Relaxed surfaces of Ti10Ga3Sb3 (Fmm2)

Miller indices refer to the conventional cell with roughly a = 5.2 Å, b = 14.7 Å, c = 14.7 Å. A slab's termination, or an adsorbate's site, needn't be the most stable one. Unless it was free, the lattice is the bulk crystal's, which may come from another functional.

A (001) slab (12 Ga, 12 Sb and 40 Ti atoms), relaxed in RPBE with the first 26 atoms held:
64
Lattice="7.8788 0 0 -3.4676 9.8614 0 0 0 27.9386" pbc="T T F"
Ga 3.94 0 11.02
Ga 3.073 2.465 11.019
Ga 2.206 4.931 11.02
Ga 1.339 7.396 11.019
Ti 1.441 0.507 12.046
Ti 4.704 4.424 12.045
Ti -0.293 5.438 12.046
Ti 2.971 9.355 12.045
Sb -0.867 2.465 12.363
Sb -2.601 7.396 12.363
Ti 4.499 1.582 13.198
Ti 1.647 3.349 13.199
Ti 2.765 6.512 13.198
Ti -0.087 8.28 13.199
Sb 2.304 0.809 14.74
Sb 3.842 4.121 14.74
Sb 0.57 5.74 14.74
Sb 2.108 9.052 14.74
Ti -0.441 1.257 14.855
Ti -1.291 3.674 14.856
Ti -2.175 6.187 14.855
Ti -3.025 8.604 14.856
Ti 4.59 1.613 16.261
Ti 1.557 3.317 16.261
Ti 2.856 6.544 16.261
Ti -0.176 8.248 16.261
Sb 4.686 1.648 7.274
Sb 1.46 3.284 7.274
Sb 2.952 6.579 7.274
Sb -0.274 8.214 7.274
Ti -0.443 1.262 7.662
Ti -1.29 3.67 7.662
Ti -2.177 6.193 7.662
Ti -3.023 8.6 7.662
Ti 2.422 0.852 8.805
Ti 3.724 4.08 8.805
Ti 0.688 5.782 8.805
Ti 1.99 9.01 8.805
Ga 0 0 9.877
Ga -1.734 4.931 9.877
Ti 5.59 1.966 9.992
Ti 0.555 2.965 9.993
Ti 3.856 6.896 9.992
Ti -1.179 7.896 9.993
Ga -0.866 2.465 17.215
Ga -2.599 7.396 17.215
Ti 1.372 0.482 17.453
Ti 4.777 4.449 17.453
Ti -0.362 5.412 17.453
Ti 3.043 9.38 17.453
Ga 3.941 0 18.3
Ga 3.074 2.466 18.301
Ga 2.207 4.931 18.3
Ga 1.34 7.397 18.301
Ti 5.464 1.921 19.441
Ti 0.684 3.011 19.442
Ti 3.73 6.851 19.441
Ti -1.05 7.941 19.442
Sb 0.002 0 20.099
Sb -1.732 4.93 20.099
Ti 2.819 0.991 20.474
Ti 3.33 3.941 20.474
Ti 1.086 5.922 20.474
Ti 1.596 8.872 20.474

A (001) slab (12 Ga, 12 Sb and 40 Ti atoms), relaxed in RPBE with the first 32 atoms held:
64
Lattice="7.8788 0 0 -3.4676 9.8614 0 0 0 27.9386" pbc="T T F"
Sb 4.686 1.648 6.024
Sb 1.46 3.284 6.024
Sb 2.952 6.579 6.024
Sb -0.274 8.214 6.024
Ti -0.443 1.262 6.412
Ti -1.29 3.67 6.412
Ti -2.177 6.193 6.412
Ti -3.023 8.6 6.412
Ti 2.422 0.852 7.555
Ti 3.724 4.08 7.555
Ti 0.688 5.782 7.555
Ti 1.99 9.01 7.555
Ga 0 0 8.627
Ga -1.734 4.931 8.627
Ti 5.59 1.966 8.742
Ti 0.555 2.965 8.743
Ti 3.856 6.896 8.742
Ti -1.179 7.896 8.743
Ga 3.94 0 9.77
Ga 3.073 2.465 9.769
Ga 2.206 4.931 9.77
Ga 1.339 7.396 9.769
Ti 1.441 0.507 10.796
Ti 4.704 4.424 10.795
Ti -0.293 5.438 10.796
Ti 2.971 9.355 10.795
Sb -0.867 2.465 11.113
Sb -2.601 7.396 11.113
Ti 4.499 1.582 11.948
Ti 1.647 3.349 11.949
Ti 2.765 6.512 11.948
Ti -0.087 8.28 11.949
Sb 2.295 0.807 13.496
Sb 3.851 4.124 13.496
Sb 0.562 5.738 13.496
Sb 2.117 9.054 13.496
Ti -0.444 1.262 13.634
Ti -1.29 3.668 13.634
Ti -2.177 6.193 13.634
Ti -3.023 8.599 13.634
Ti 4.646 1.633 14.929
Ti 1.501 3.298 14.929
Ti 2.912 6.564 14.929
Ti -0.233 8.228 14.929
Ga -0.866 2.465 15.975
Ga -2.6 7.396 15.975
Ti 1.358 0.477 16.192
Ti 4.787 4.453 16.193
Ti -0.376 5.408 16.192
Ti 3.053 9.384 16.193
Ga 3.94 0 16.977
Ga 3.073 2.465 16.977
Ga 2.206 4.93 16.977
Ga 1.339 7.396 16.977
Ti 5.449 1.915 18.165
Ti 0.696 3.015 18.164
Ti 3.715 6.846 18.165
Ti -1.037 7.945 18.164
Sb 0 0 18.839
Sb -1.734 4.931 18.839
Ti 2.816 0.99 19.161
Ti 3.329 3.94 19.162
Ti 1.082 5.92 19.161
Ti 1.596 8.871 19.162

A (001) slab (12 Ga, 12 Sb and 40 Ti atoms), relaxed in RPBE with the first 32 atoms held:
64
Lattice="7.8788 0 0 -3.4676 9.8614 0 0 0 27.9386" pbc="T T F"
Ti 2.819 0.991 6.214
Ti 3.33 3.941 6.215
Ti 1.086 5.922 6.214
Ti 1.596 8.872 6.215
Sb 0.002 0 6.589
Sb -1.732 4.93 6.589
Ti 5.464 1.921 7.247
Ti 0.684 3.011 7.247
Ti 3.73 6.851 7.247
Ti -1.05 7.941 7.247
Ga 3.941 0 8.388
Ga 3.074 2.466 8.388
Ga 2.207 4.931 8.388
Ga 1.34 7.397 8.388
Ti 1.372 0.482 9.236
Ti 4.777 4.449 9.235
Ti -0.362 5.412 9.236
Ti 3.043 9.38 9.235
Ga -0.866 2.465 9.474
Ga -2.599 7.396 9.474
Ti 4.59 1.613 10.427
Ti 1.557 3.317 10.427
Ti 2.856 6.544 10.427
Ti -0.176 8.248 10.427
Ti -0.441 1.257 11.833
Ti -1.291 3.674 11.833
Ti -2.175 6.187 11.833
Ti -3.025 8.604 11.833
Sb 2.304 0.809 11.948
Sb 3.842 4.121 11.949
Sb 0.57 5.74 11.948
Sb 2.108 9.052 11.949
Ti 4.486 1.577 13.514
Ti 1.661 3.353 13.514
Ti 2.752 6.507 13.514
Ti -0.073 8.284 13.514
Sb -0.866 2.465 14.336
Sb -2.6 7.396 14.336
Ti 1.452 0.51 14.612
Ti 4.694 4.421 14.613
Ti -0.282 5.441 14.612
Ti 2.96 9.351 14.613
Ga 3.94 -0.001 15.723
Ga 3.074 2.465 15.723
Ga 2.206 4.93 15.723
Ga 1.34 7.395 15.723
Ti 5.597 1.966 16.712
Ti 0.551 2.962 16.712
Ti 3.863 6.897 16.712
Ti -1.183 7.892 16.712
Ga -1.732 4.929 16.799
Ga -3.466 9.86 16.799
Ti 2.415 0.847 17.913
Ti 3.732 4.081 17.913
Ti 0.681 5.778 17.913
Ti 1.999 9.011 17.913
Ti -0.442 1.258 19.024
Ti -1.29 3.67 19.024
Ti -2.175 6.188 19.024
Ti -3.024 8.601 19.024
Sb 4.691 1.647 19.435
Sb 1.456 3.28 19.435
Sb 2.958 6.578 19.435
Sb -0.278 8.21 19.435

A (001) slab with H added as an adsorbate (12 Ga, 1 H, 12 Sb and 40 Ti atoms), relaxed in RPBE with the first 32 atoms held:
65
Lattice="7.8788 0 0 -3.4676 9.8614 0 0 0 27.9386" pbc="T T F"
Sb 4.686 1.648 6.024
Sb 1.46 3.284 6.024
Sb 2.952 6.579 6.024
Sb -0.274 8.214 6.024
Ti -0.443 1.262 6.412
Ti -1.29 3.67 6.412
Ti -2.177 6.193 6.412
Ti -3.023 8.6 6.412
Ti 2.422 0.852 7.555
Ti 3.724 4.08 7.555
Ti 0.688 5.782 7.555
Ti 1.99 9.01 7.555
Ga 0 0 8.627
Ga -1.734 4.931 8.627
Ti 5.59 1.966 8.742
Ti 0.555 2.965 8.743
Ti 3.856 6.896 8.742
Ti -1.179 7.896 8.743
Ga 3.94 0 9.77
Ga 3.073 2.465 9.769
Ga 2.206 4.931 9.77
Ga 1.339 7.396 9.769
Ti 1.441 0.507 10.796
Ti 4.704 4.424 10.795
Ti -0.293 5.438 10.796
Ti 2.971 9.355 10.795
Sb -0.867 2.465 11.113
Sb -2.601 7.396 11.113
Ti 4.499 1.582 11.948
Ti 1.647 3.349 11.949
Ti 2.765 6.512 11.948
Ti -0.087 8.28 11.949
Sb 2.295 0.806 13.498
Sb 3.851 4.124 13.494
Sb 0.562 5.74 13.497
Sb 2.117 9.052 13.49
Ti -0.443 1.262 13.633
Ti -1.287 3.669 13.633
Ti -2.177 6.193 13.636
Ti -3.024 8.599 13.636
Ti 4.651 1.63 14.926
Ti 1.498 3.303 14.926
Ti 2.913 6.562 14.935
Ti -0.232 8.228 14.923
Ga -0.859 2.468 15.977
Ga -2.595 7.395 15.978
Ti 1.344 0.483 16.196
Ti 4.776 4.452 16.197
Ti -0.384 5.402 16.194
Ti 3.041 9.371 16.18
Ga 3.073 2.464 16.952
Ga 2.199 4.928 16.987
Ga 1.329 7.394 16.974
Ga 0.464 9.858 16.976
Ti 5.452 1.915 18.14
Ti 0.712 3.011 18.203
Ti 3.705 6.847 18.158
Ti -1.036 7.955 18.18
Sb 6.135 4.924 18.846
Sb 4.389 9.84 18.82
Ti 2.771 0.99 19.13
Ti 3.33 3.905 19.159
Ti 1.078 5.945 19.161
Ti 1.585 8.864 19.164
H 1.911 2.714 19.769

A (001) slab with H added as an adsorbate (12 Ga, 1 H, 12 Sb and 40 Ti atoms), relaxed in RPBE with the first 32 atoms held:
65
Lattice="7.8788 0 0 -3.4676 9.8614 0 0 0 27.9386" pbc="T T F"
Sb 4.686 1.648 6.024
Sb 1.46 3.284 6.024
Sb 2.952 6.579 6.024
Sb -0.274 8.214 6.024
Ti -0.443 1.262 6.412
Ti -1.29 3.67 6.412
Ti -2.177 6.193 6.412
Ti -3.023 8.6 6.412
Ti 2.422 0.852 7.555
Ti 3.724 4.08 7.555
Ti 0.688 5.782 7.555
Ti 1.99 9.01 7.555
Ga 0 0 8.627
Ga -1.734 4.931 8.627
Ti 5.59 1.966 8.742
Ti 0.555 2.965 8.743
Ti 3.856 6.896 8.742
Ti -1.179 7.896 8.743
Ga 3.94 0 9.77
Ga 3.073 2.465 9.769
Ga 2.206 4.931 9.77
Ga 1.339 7.396 9.769
Ti 1.441 0.507 10.796
Ti 4.704 4.424 10.795
Ti -0.293 5.438 10.796
Ti 2.971 9.355 10.795
Sb -0.867 2.465 11.113
Sb -2.601 7.396 11.113
Ti 4.499 1.582 11.948
Ti 1.647 3.349 11.949
Ti 2.765 6.512 11.948
Ti -0.087 8.28 11.949
Sb 2.295 0.81 13.501
Sb 3.851 4.121 13.501
Sb 0.562 5.74 13.494
Sb 2.116 9.052 13.493
Ti 7.433 1.262 13.635
Ti -1.287 3.669 13.635
Ti -2.176 6.19 13.616
Ti -3.025 8.602 13.616
Ti 4.648 1.626 14.938
Ti 1.498 3.304 14.938
Ti 2.907 6.559 14.937
Ti -0.229 8.233 14.937
Ga -2.601 7.396 15.944
Ga -0.866 2.465 15.98
Ti 1.365 0.476 16.204
Ti 4.78 4.455 16.205
Ti -0.379 5.415 16.179
Ti 3.057 9.377 16.179
Ga 3.958 0 17.009
Ga 3.073 2.465 16.975
Ga 2.187 4.931 17.01
Ga 1.339 7.396 16.977
Ti 3.752 6.841 18.119
Ti -1.075 7.951 18.119
Ti 5.442 1.951 18.168
Ti 0.704 2.98 18.168
Sb -1.712 4.955 18.832
Sb 4.39 9.837 18.832
Ti 2.788 0.991 19.158
Ti 3.358 3.94 19.157
Ti 1.097 6.01 19.221
Ti 1.582 8.783 19.221
H 1.337 7.397 20.486

A (001) slab with N added as an adsorbate (12 Ga, 1 N, 12 Sb and 40 Ti atoms), relaxed in RPBE with the first 32 atoms held:
65
Lattice="7.8788 0 0 -3.4676 9.8614 0 0 0 27.9386" pbc="T T F"
Sb 4.686 1.648 6.024
Sb 1.46 3.284 6.024
Sb 2.952 6.579 6.024
Sb -0.274 8.214 6.024
Ti -0.443 1.262 6.412
Ti -1.29 3.67 6.412
Ti -2.177 6.193 6.412
Ti -3.023 8.6 6.412
Ti 2.422 0.852 7.555
Ti 3.724 4.08 7.555
Ti 0.688 5.782 7.555
Ti 1.99 9.01 7.555
Ga 0 0 8.627
Ga -1.734 4.931 8.627
Ti 5.59 1.966 8.742
Ti 0.555 2.965 8.743
Ti 3.856 6.896 8.742
Ti -1.179 7.896 8.743
Ga 3.94 0 9.77
Ga 3.073 2.465 9.769
Ga 2.206 4.931 9.77
Ga 1.339 7.396 9.769
Ti 1.441 0.507 10.796
Ti 4.704 4.424 10.795
Ti -0.293 5.438 10.796
Ti 2.971 9.355 10.795
Sb -0.867 2.465 11.113
Sb -2.601 7.396 11.113
Ti 4.499 1.582 11.948
Ti 1.647 3.349 11.949
Ti 2.765 6.512 11.948
Ti -0.087 8.28 11.949
Sb 2.297 0.803 13.501
Sb 3.851 4.134 13.496
Sb 0.567 5.738 13.502
Sb 2.113 9.062 13.486
Ti -0.442 1.263 13.625
Ti -1.287 3.678 13.614
Ti -2.171 6.199 13.644
Ti 4.855 8.596 13.641
Ti 4.643 1.653 14.932
Ti 1.512 3.29 14.921
Ti 2.911 6.581 14.941
Ti -0.225 8.217 14.932
Ga -0.856 2.482 15.95
Ga -2.589 7.404 15.999
Ti 1.356 0.452 16.209
Ti 4.771 4.445 16.203
Ti -0.38 5.393 16.2
Ti 3.045 9.381 16.165
Ga 3.955 0.023 16.943
Ga 2.201 4.929 16.948
Ga 3.048 2.458 17.009
Ga 1.325 7.402 17.008
Ti 5.461 1.968 18.092
Ti 0.68 3.076 18.161
Ti 3.715 6.796 18.156
Ti -1.032 7.959 18.27
Sb 7.781 0.104 18.791
Sb 6.127 4.926 18.861
Ti 1.073 5.824 19.141
Ti 2.672 0.879 19.18
Ti 3.321 3.998 19.161
Ti 1.635 8.9 19.189
N -0.165 9.013 19.734
